Relaxed structures: I4/mmm In(101) on Fm-3m PbF2(111)

12 cells of In(101) on 7 of PbF2(111), with [13-1] along [2-31]; the film is strained by −3.8% and −4.3% in the plane and +6.3% along its normal. The learned potential PET-MAD placed the film on the substrate, for up to three pairs of terminations. DFT then relaxed up to 6 Å on each side of the interface, with the rest of the substrate held and the rest of the film rigid, and the same atoms of each slab alone.

The interface (F84In60Pb42), relaxed in r2SCAN+rVV10:
186
Lattice="-2.0838 10.8275 0 -8.335 -7.2183 0 0 0 46.08" pbc="T T F"
F -6.252 -3.603 6.753
F -8.336 0.006 6.753
F -4.169 0.006 6.753
F -0.001 0.006 6.753
F -6.252 3.616 6.753
F -2.085 3.616 6.753
F -4.169 7.225 6.753
Pb -8.342 -2.401 7.416
Pb -4.174 -2.401 7.416
Pb -6.258 1.208 7.416
Pb -2.09 1.208 7.416
Pb -8.342 4.817 7.416
Pb -4.174 4.817 7.416
Pb -2.09 8.426 7.416
F -8.336 -4.806 8.342
F -6.252 -1.197 8.342
F -2.085 -1.197 8.342
F -8.336 2.412 8.342
F -4.168 2.412 8.342
F -6.252 6.021 8.342
F -2.085 6.021 8.342
F -8.334 -2.403 9.877
F -4.166 -2.403 9.877
F -6.25 1.206 9.877
F -2.082 1.206 9.877
F -8.334 4.815 9.877
F -4.166 4.815 9.877
F -2.082 8.425 9.877
Pb -8.338 -4.809 10.803
Pb -6.255 -1.2 10.803
Pb -2.087 -1.2 10.803
Pb -8.338 2.409 10.803
Pb -4.171 2.409 10.803
Pb -6.255 6.019 10.803
Pb -2.087 6.019 10.803
F -6.251 -3.609 11.673
F -8.335 0 11.673
F -4.168 0 11.673
F 0 0 11.673
F -6.251 3.609 11.673
F -2.084 3.609 11.673
F -4.168 7.218 11.673
F -8.335 -4.812 13.374
F -6.251 -1.203 13.374
F -2.084 -1.203 13.374
F -8.335 2.406 13.374
F -4.168 2.406 13.374
F -6.251 6.015 13.374
F -2.084 6.015 13.374
Pb -6.251 -3.609 14.225
Pb -8.335 0 14.225
Pb -4.168 0 14.225
Pb 0 0 14.225
Pb -6.251 3.609 14.225
Pb -2.084 3.609 14.225
Pb -4.168 7.218 14.225
F -8.335 -2.406 15.076
F -4.168 -2.406 15.076
F -6.251 1.203 15.076
F -2.084 1.203 15.076
F -8.335 4.812 15.076
F -4.168 4.812 15.076
F -2.084 8.421 15.076
F -6.251 -3.609 16.777
F -8.335 0 16.777
F -4.168 0 16.777
F 0 0 16.777
F -6.251 3.609 16.777
F -2.084 3.609 16.777
F -4.168 7.218 16.777
Pb -8.335 -2.406 17.628
Pb -4.168 -2.406 17.628
Pb -6.251 1.203 17.628
Pb -2.084 1.203 17.628
Pb -8.335 4.812 17.628
Pb -4.168 4.812 17.628
Pb -2.084 8.421 17.628
F -8.335 -4.812 18.479
F -6.251 -1.203 18.479
F -2.084 -1.203 18.479
F -8.335 2.406 18.479
F -4.168 2.406 18.479
F -6.251 6.015 18.479
F -2.084 6.015 18.479
F -8.335 -2.406 20.18
F -4.168 -2.406 20.18
F -6.251 1.203 20.18
F -2.084 1.203 20.18
F -8.335 4.812 20.18
F -4.168 4.812 20.18
F -2.084 8.421 20.18
Pb -8.335 -4.813 21.032
Pb -6.25 -1.207 21.029
Pb -2.082 -1.196 21.031
Pb -8.337 2.411 21.03
Pb -4.177 2.411 21.034
Pb -6.255 6.012 21.029
Pb -2.084 6.017 21.029
F -6.234 -3.613 21.938
F -8.322 0.01 21.908
F -4.174 0.002 21.949
F -0.007 0.023 21.947
F -6.275 3.597 21.947
F -2.085 3.601 21.9
F -4.182 7.226 21.893
F -8.351 -4.759 23.525
F -6.327 -1.227 23.502
F -2.033 -1.246 23.506
F -8.386 2.381 23.519
F -4.172 2.49 23.505
F -6.203 5.995 23.513
F -2.08 6.021 23.496
Pb -8.337 -7.2 24.427
Pb -6.246 -3.623 24.425
Pb -8.301 0.019 24.372
Pb -4.175 0.01 24.401
Pb -6.28 3.606 24.427
Pb -2.086 3.575 24.364
Pb -4.199 7.229 24.352
F -4.171 -2.409 24.865
F -6.254 1.21 24.905
F -2.084 1.203 24.902
F -8.345 4.811 24.881
F -8.355 -2.365 25.23
F -4.137 4.8 25.255
F -2.121 8.398 25.255
In -8.748 -1.838 27.616
In -3.605 4.886 27.603
In -2.432 7.896 27.605
In -5.623 -1.175 27.865
In -2.478 -0.561 27.876
In -7.696 1.218 27.918
In -4.583 1.848 27.888
In -1.463 2.451 27.907
In -5.61 7.282 27.866
In -6.636 -4.183 27.975
In -9.775 3.671 28.002
In -6.682 4.25 27.98
In -9.054 0.056 30.648
In -1.74 4.294 30.642
In -3.806 6.677 30.635
In -7.983 -5.337 30.741
In -6.981 -2.314 30.669
In -3.821 -1.733 30.674
In -5.902 0.667 30.686
In -2.759 1.268 30.69
In -7.973 3.063 30.747
In -4.827 3.683 30.685
In -6.929 6.096 30.73
In -2.776 9.665 30.701
In -8.266 -3.457 33.51
In -5.14 -2.855 33.51
In -7.224 -0.449 33.51
In -4.098 0.152 33.51
In -0.973 0.754 33.51
In -9.308 1.957 33.51
In -6.182 2.558 33.51
In -3.057 3.16 33.51
In -8.266 4.965 33.51
In -5.14 5.566 33.51
In -2.015 6.168 33.51
In -4.098 8.574 33.51
In -6.507 -4.048 36.332
In -8.591 -1.642 36.332
In -5.465 -1.04 36.332
In -2.34 -0.439 36.332
In -7.549 1.366 36.332
In -4.424 1.967 36.332
In -1.298 2.569 36.332
In -9.633 3.772 36.332
In -6.507 4.373 36.332
In -3.382 4.975 36.332
In -5.465 7.381 36.332
In -2.34 7.983 36.332
In -7.876 -5.23 39.155
In -6.835 -2.222 39.155
In -3.709 -1.621 39.155
In -8.918 0.184 39.155
In -5.793 0.785 39.155
In -2.667 1.387 39.155
In -7.876 3.191 39.155
In -4.751 3.793 39.155
In -1.625 4.394 39.155
In -6.835 6.199 39.155
In -3.709 6.801 39.155
In -2.667 9.808 39.155

The strained slab of I4/mmm In(101) alone (In60), relaxed in r2SCAN+rVV10:
60
Lattice="-2.0838 10.8275 0 -8.335 -7.2183 0 0 0 25.6" pbc="T T F"
In -6.655 -4.083 7.157
In -8.738 -1.677 7.157
In -5.613 -1.075 7.157
In -2.487 -0.474 7.157
In -7.696 1.331 7.157
In -4.571 1.932 7.157
In -1.445 2.534 7.157
In -9.78 3.737 7.157
In -6.655 4.338 7.157
In -3.529 4.94 7.157
In -5.613 7.346 7.157
In -2.487 7.947 7.157
In -8.031 -5.276 9.981
In -6.989 -2.268 9.981
In -3.864 -1.667 9.981
In -9.073 0.138 9.981
In -5.947 0.74 9.981
In -2.822 1.341 9.981
In -8.031 3.146 9.981
In -4.906 3.747 9.981
In -1.78 4.349 9.981
In -6.989 6.153 9.981
In -3.864 6.755 9.981
In -2.822 9.762 9.981
In -8.364 -3.453 12.798
In -5.238 -2.852 12.798
In -7.322 -0.446 12.798
In -4.197 0.156 12.798
In -1.071 0.757 12.798
In -9.406 1.96 12.798
In -6.28 2.562 12.798
In -3.155 3.164 12.798
In -8.364 4.968 12.798
In -5.238 5.57 12.798
In -2.113 6.171 12.798
In -4.197 8.577 12.798
In -6.605 -4.045 15.62
In -8.689 -1.638 15.62
In -5.564 -1.037 15.62
In -2.438 -0.435 15.62
In -7.647 1.369 15.62
In -4.522 1.971 15.62
In -1.396 2.572 15.62
In -9.731 3.775 15.62
In -6.605 4.377 15.62
In -3.48 4.978 15.62
In -5.564 7.384 15.62
In -2.438 7.986 15.62
In -7.974 -5.227 18.443
In -6.932 -2.219 18.443
In -3.807 -1.617 18.443
In -9.016 0.187 18.443
In -5.891 0.789 18.443
In -2.765 1.39 18.443
In -7.974 3.195 18.443
In -4.849 3.796 18.443
In -1.723 4.398 18.443
In -6.933 6.202 18.443
In -3.807 6.804 18.443
In -2.765 9.812 18.443
